Crystal record: FrPdCl3 (Pm-3m)

This crystal was modelled from FrPdBr3 (Pm-3m; itself a constructed crystal) by replacing Br by Cl.

Method
Structure relaxed by r2SCAN in the program VASP. Also run on that structure: the hybrid HSE06 (VASP). Relaxed separately: PBEsol (VASP) and the machine-learned potential PET-MAD-S 1.6.

Computing times, on virtual CPUs of a shared Intel Xeon server
Method | k-points | One run
r2SCAN (VASP) | 7×7×7 | 59 s on 1 CPU
PBEsol (VASP) | 7×7×7 | 22 s on 1 CPU
OFR2 (VASP) | 7×7×7 | 38 s on 1 CPU
HSE06 (VASP) | 6×6×6 | 79 s on 16 CPUs
PET-MAD-S 1.6 | n/a | under 1 s on 1 CPU
One run is the wall time to compute the 5-atom cell from scratch, at fixed geometry with those k-points, plus any analysis of its bands, orbitals and charges, which differs between methods. HSE06 (VASP) takes its exact exchange from every second k-point along each axis.

HSE06 tends to make a metal's bands too wide and its moments too large, so a GGA is often nearer to measurement. The density of states is a broadened average over interpolated bands, and can be 20% or more from the value at the Fermi level itself.

Structure
The crystal is cubic (Pm-3m). Its primitive cell in extended XYZ format, in Å:
5
Lattice="5.042 0 0 0 5.042 0 0 0 5.042" pbc="T T T"
Cl 0 2.521 2.521
Cl 2.521 0 2.521
Cl 2.521 2.521 0
Pd 2.521 2.521 2.521
Fr 0 0 0

Properties
Property | Method and value
Formation energy (eV/atom) | r2SCAN gives −1.301, PBEsol gives −1.137, PET-MAD-S 1.6 gives −1.435
Volume per atom (Å³) | r2SCAN gives 25.64, PBEsol gives 24.47, PET-MAD-S 1.6 gives 25.40
Bulk modulus (GPa) | PET-MAD-S 1.6 gives 56
Density of states within 0.4 eV of E_F (states/eV per atom) | r2SCAN gives 0.24, HSE06 gives 0.17, PBEsol gives 0.24

It has no band gap in r2SCAN, and the states at the Fermi level are mainly Pd d and Cl p. It has none in HSE06 either.

Stability
At 0 K, PET-MAD-S 1.6 finds no imaginary vibration in a supercell of 40 atoms.